Relaxed structures from a DFT study of the gas-phase protolysis Al(CH3CH(CH3)O)(CH3)2 + HCl → Al(CH3)2Cl + CH3CH(CH3)OH

They can include metastable forms and fragments. Learned potentials proposed many of the starting structures.

The products' complex (1 Al, 5 C, 1 Cl, 14 H and 1 O atoms, singlet), relaxed in ωB97X-D3(BJ):
22
pbc="F F F"
Al 1.482 0.696 0.163
C 2.344 1.282 -1.493
H 2.48 0.458 -2.216
H 1.784 2.087 -2.001
H 3.353 1.677 -1.286
C 0.793 1.922 1.52
H 0.16 1.417 2.27
H 1.619 2.395 2.079
H 0.196 2.738 1.075
C -2.462 -0.331 0.145
H -2.47 0.727 0.444
H -2.852 -0.411 -0.883
H -3.138 -0.888 0.813
C -1.058 -0.9 0.239
H -0.666 -0.784 1.259
C -0.933 -2.349 -0.195
H 0.109 -2.689 -0.103
H -1.566 -2.985 0.442
H -1.273 -2.478 -1.238
O -0.164 -0.069 -0.575
Cl 2.351 -1.097 1.011
H -0.087 -0.421 -1.471

The reactants' complex (1 Al, 5 C, 1 Cl, 14 H and 1 O atoms, singlet), relaxed in ωB97X-D3(BJ):
22
pbc="F F F"
Al 0.991 1.171 0.109
C 0.473 2.072 1.754
H -0.57 2.431 1.707
H 0.532 1.394 2.622
H 1.113 2.943 1.969
C 2.431 1.654 -1.094
H 2.495 0.973 -1.957
H 2.302 2.681 -1.478
H 3.404 1.635 -0.574
C -2.255 -0.779 -0.589
H -2.497 0.255 -0.881
H -2.054 -1.358 -1.504
H -3.135 -1.212 -0.087
C -1.041 -0.806 0.332
H -1.265 -0.206 1.234
C -0.668 -2.219 0.764
H 0.209 -2.203 1.429
H -1.502 -2.696 1.302
H -0.422 -2.835 -0.116
O 0.073 -0.213 -0.343
Cl 0.873 -1.658 -2.853
H 0.517 -1.022 -1.748
